Relaxed structures: Fd-3m ScNi2(100) on P42/nmc HfO2(001)

1 cell of ScNi2(100) on 2 of HfO2(001), with [01-1] along [110]; the film is strained by +4.2% and +4.2% in the plane and −4.3% along its normal. The learned potential PET-MAD placed the film on the substrate, for up to three pairs of terminations. DFT then relaxed up to 6 Å on each side of the interface, with the rest of the substrate held and the rest of the film rigid, and the same atoms of each slab alone.

The interface (14 Hf, 14 Ni, 28 O and 7 Sc atoms), relaxed in r2SCAN+rVV10:
63
Lattice="3.5642 3.5642 0 -3.5642 3.5642 0 0 0 43.2" pbc="T T F"
O -1.809 3.572 7.055
O 1.755 3.572 7.055
Hf 1.76 1.789 7.999
Hf 1.76 5.354 7.999
O -0.022 1.791 8.932
O -0.022 5.355 8.932
O -1.803 3.571 9.664
O 1.761 3.571 9.664
Hf -0.024 3.565 10.637
Hf 3.541 3.565 10.637
O -0.004 1.783 11.636
O -0.004 5.347 11.636
O -1.78 3.564 12.233
O 1.784 3.564 12.233
Hf -1.782 1.782 13.247
Hf 1.782 1.782 13.247
O 0 1.782 14.285
O 0 5.346 14.285
O -1.782 3.564 14.785
O 1.782 3.564 14.785
Hf 0 0 15.823
Hf 0 3.564 15.823
O 0 1.782 16.862
O 0 5.346 16.862
O -1.782 3.564 17.361
O 1.782 3.564 17.361
Hf -1.782 1.782 18.399
Hf 1.782 1.782 18.399
O 0.004 1.873 19.413
O -0.005 5.33 19.427
O -1.809 3.588 19.942
O 1.834 3.625 20.024
Hf -0.029 3.587 20.927
Hf -3.534 3.593 21.063
O 0.301 1.863 21.959
O 0.115 5.319 22.014
O -1.68 3.518 22.556
O 2.149 3.649 22.746
Hf -1.67 5.338 23.536
Hf -1.716 1.832 23.656
O 0.067 2.115 24.544
O 0.142 4.894 24.568
Ni -2.628 4.383 25.811
Ni -0.696 6.151 25.864
Sc 0.112 3.49 26.145
Ni -2.422 2.697 27.373
Ni 2.71 4.316 27.391
Sc -1.66 5.282 28.09
Ni -0.688 2.573 28.939
Ni 0.961 4.459 28.939
Sc -3.436 3.504 29.733
Ni 1.048 2.642 30.562
Ni -0.776 4.382 30.563
Sc -1.645 1.733 31.359
Ni -2.541 4.401 32.183
Ni -0.749 6.192 32.182
Sc 0.138 3.516 32.975
Ni -0.748 0.834 33.853
Ni -2.545 2.631 33.858
Sc -1.646 5.295 34.534
Ni -0.702 2.67 35.386
Ni 0.976 4.351 35.385
Sc -3.43 3.512 36.135

The strained slab of Fd-3m ScNi2(100) alone (14 Ni and 7 Sc atoms), relaxed in r2SCAN+rVV10:
21
Lattice="3.5642 3.5642 0 -3.5642 3.5642 0 0 0 24" pbc="T T F"
Ni -2.493 4.486 6.869
Ni -0.818 6.16 6.868
Sc 0.125 3.539 7.419
Ni -0.761 0.864 8.332
Ni -2.551 2.654 8.332
Sc -1.656 5.323 9.106
Ni -0.769 2.646 9.912
Ni 1.02 4.435 9.911
Sc -3.439 3.542 10.745
Ni 1.01 2.657 11.556
Ni -0.759 4.425 11.556
Sc -1.657 1.76 12.354
Ni -2.553 4.428 13.179
Ni -0.76 6.219 13.178
Sc 0.127 3.543 13.971
Ni -0.759 0.861 14.849
Ni -2.556 2.658 14.853
Sc -1.658 5.322 15.53
Ni -0.714 2.697 16.381
Ni 0.965 4.378 16.381
Sc -3.441 3.539 17.13

The interface (14 Hf, 14 Ni, 28 O and 7 Sc atoms), relaxed in r2SCAN+rVV10:
63
Lattice="3.5642 3.5642 0 -3.5642 3.5642 0 0 0 43.2" pbc="T T F"
O -1.809 3.572 6.945
O 1.755 3.572 6.945
Hf 1.76 1.789 7.889
Hf 1.76 5.354 7.889
O -0.022 1.791 8.822
O -0.022 5.355 8.822
O -1.803 3.571 9.554
O 1.761 3.571 9.554
Hf -0.024 3.565 10.527
Hf 3.541 3.565 10.527
O -0.004 1.783 11.526
O -0.004 5.347 11.526
O -1.78 3.564 12.123
O 1.784 3.564 12.123
Hf -1.782 1.782 13.137
Hf 1.782 1.782 13.137
O 0 1.782 14.175
O 0 5.346 14.175
O -1.782 3.564 14.675
O 1.782 3.564 14.675
Hf 0 0 15.713
Hf 0 3.564 15.713
O 0 1.782 16.752
O 0 5.346 16.752
O -1.782 3.564 17.251
O 1.782 3.564 17.251
Hf -1.782 1.782 18.289
Hf 1.782 1.782 18.289
O 0.017 1.45 19.224
O -0.026 5.32 19.347
O 1.685 3.457 19.821
O -1.668 3.314 20
Hf 3.512 3.525 20.773
Hf 0.055 3.556 21.047
O 0.502 1.662 21.753
O 0.169 5.403 21.963
O 1.947 3.656 22.414
O -1.217 3.446 22.873
Hf -1.666 5.403 23.418
Hf 1.747 5.26 23.654
O 0.112 1.394 24.392
O 0.042 5.768 24.506
Ni 0.681 2.85 25.548
Sc 3.334 3.623 25.967
Ni 0.721 4.643 26.932
Ni -1.166 2.976 27.011
Sc 1.516 1.932 27.778
Ni -1.145 1.157 28.535
Ni 0.549 6.459 28.522
Sc -0.233 3.797 29.34
Ni 0.619 1.118 30.183
Ni 2.4 2.941 30.175
Sc 1.508 5.601 30.98
Ni 0.605 2.939 31.78
Ni -1.155 4.697 31.776
Sc 3.244 3.773 32.608
Ni 0.627 4.722 33.444
Ni -1.155 2.939 33.455
Sc 1.424 1.948 34.159
Ni 2.435 4.683 35.034
Ni 0.592 6.53 35.036
Sc -0.281 3.808 35.822
Ni 2.136 2.664 36.271

The strained slab of Fd-3m ScNi2(100) alone (14 Ni and 7 Sc atoms), relaxed in r2SCAN+rVV10:
21
Lattice="3.5642 3.5642 0 -3.5642 3.5642 0 0 0 24" pbc="T T F"
Ni 0.834 2.703 6.701
Sc 3.281 3.817 7.152
Ni -1.142 2.974 7.956
Ni 0.563 4.68 7.958
Sc 1.575 1.957 8.818
Ni 2.376 4.73 9.53
Ni 0.601 6.504 9.516
Sc -0.232 3.772 10.385
Ni 0.589 1.136 11.206
Ni 2.401 2.947 11.191
Sc 1.491 5.613 12.002
Ni 0.588 2.95 12.802
Ni -1.172 4.709 12.798
Sc 3.227 3.785 13.63
Ni -1.172 2.951 14.477
Ni 0.61 4.734 14.466
Sc 1.407 1.96 15.181
Ni 2.418 4.695 16.056
Ni 0.574 6.542 16.058
Sc -0.299 3.82 16.844
Ni 2.119 2.676 17.293

The interface (14 Hf, 14 Ni, 28 O and 7 Sc atoms), relaxed in r2SCAN+rVV10:
63
Lattice="3.5642 3.5642 0 -3.5642 3.5642 0 0 0 43.2" pbc="T T F"
O -1.809 3.572 7.036
O 1.755 3.572 7.036
Hf 1.76 1.789 7.98
Hf 1.76 5.354 7.98
O -0.022 1.791 8.914
O -0.022 5.355 8.914
O -1.803 3.571 9.645
O 1.761 3.571 9.645
Hf -0.024 3.565 10.618
Hf 3.541 3.565 10.618
O -0.004 1.783 11.617
O -0.004 5.347 11.617
O -1.78 3.564 12.215
O 1.784 3.564 12.215
Hf -1.782 1.782 13.228
Hf 1.782 1.782 13.228
O 0 1.782 14.267
O 0 5.346 14.267
O -1.782 3.564 14.766
O 1.782 3.564 14.766
Hf 0 0 15.804
Hf 0 3.564 15.804
O 0 1.782 16.843
O 0 5.346 16.843
O -1.782 3.564 17.342
O 1.782 3.564 17.342
Hf -1.782 1.782 18.381
Hf 1.782 1.782 18.381
O 0.016 1.428 19.288
O -0.029 5.29 19.452
O 1.689 3.448 19.94
O -1.68 3.301 20.085
Hf 3.519 3.543 20.868
Hf 0.041 3.614 21.145
O 0.455 1.688 21.809
O 0.09 5.453 22.085
O 1.831 3.675 22.6
O -1.297 3.47 22.897
Hf -1.749 5.373 23.501
Hf 1.716 5.318 23.798
O 0.086 1.371 24.392
O -0.095 5.57 24.689
Sc 3.468 3.651 25.922
Ni 0.909 4.498 26.414
Ni -0.996 2.917 26.637
Sc 1.641 1.919 27.548
Ni 2.542 4.584 28.2
Ni 0.763 6.285 28.212
Sc -0.131 3.696 29.038
Ni 0.751 0.981 29.842
Ni 2.548 2.784 29.854
Sc 1.663 5.453 30.676
Ni 0.754 2.771 31.471
Ni -1.028 4.553 31.471
Sc 3.429 3.663 32.301
Ni -1.018 2.782 33.112
Ni 0.745 4.544 33.109
Sc 1.648 1.882 33.907
Ni 2.539 4.552 34.693
Ni 0.753 6.338 34.692
Sc -0.131 3.667 35.6
Ni 0.824 1.056 36.149
Ni 2.477 2.711 36.154

The strained slab of Fd-3m ScNi2(100) alone (14 Ni and 7 Sc atoms), relaxed in r2SCAN+rVV10:
21
Lattice="3.5642 3.5642 0 -3.5642 3.5642 0 0 0 24" pbc="T T F"
Sc 3.268 3.745 6.893
Ni -1.096 2.874 7.632
Ni 0.579 4.551 7.63
Sc 1.526 1.925 8.498
Ni 0.613 6.402 9.14
Ni 2.415 4.6 9.162
Sc -0.256 3.704 10.018
Ni 0.622 1.03 10.834
Ni 2.421 2.829 10.835
Sc 1.515 5.496 11.651
Ni 0.629 2.821 12.451
Ni -1.153 4.603 12.451
Sc 3.303 3.713 13.281
Ni -1.143 2.833 14.092
Ni 0.62 4.595 14.089
Sc 1.523 1.933 14.887
Ni 2.414 4.603 15.673
Ni 0.628 6.389 15.672
Sc -0.256 3.718 16.58
Ni 0.698 1.107 17.129
Ni 2.352 2.762 17.134
